Relaxed point defects in Pr6Pd13Cd4 (Im-3m)

Each is one defect in a periodic cell, named by the atoms that it adds and removes. Nearby atoms may have rearranged, and its site needn't be the most stable one. Unless it was free, the lattice is the bulk crystal's, which may come from another functional.

One interstitial H atom (Cd4HPd13Pr6), relaxed in r2SCAN with the lattice free:
24
Lattice="-4.9276 -4.9276 4.9041 9.8316 0 -9.8317 0 -9.8317 9.8317" pbc="T T T"
H 5.919 -3.872 -3.92
Pr 4.885 -4.905 -1.975
Pd 3.299 -6.491 -0.06
Pd 6.468 -6.504 -0.04
Pd 3.287 -3.322 -0.04
Pd 4.883 -8.255 1.529
Pd 1.536 -4.907 1.529
Cd 2.415 -7.375 2.408
Pd 3.299 -9.843 3.292
Pd 6.468 -9.824 3.28
Pd -0.053 -6.491 3.292
Pd -0.034 -3.322 3.28
Pr 4.885 -11.758 4.879
Pd 1.536 -8.255 4.877
Pr -1.968 -4.905 4.879
Pd 3.287 -9.824 6.461
Pd -0.034 -6.504 6.461
Pr -0.066 -9.856 6.802
Cd 2.416 -12.288 7.327
Cd -2.498 -7.374 7.327
Pr -0.066 -12.813 9.759
Pr -3.023 -9.856 9.759
Pd -0.038 -9.828 9.787
Cd -2.498 -12.288 12.241
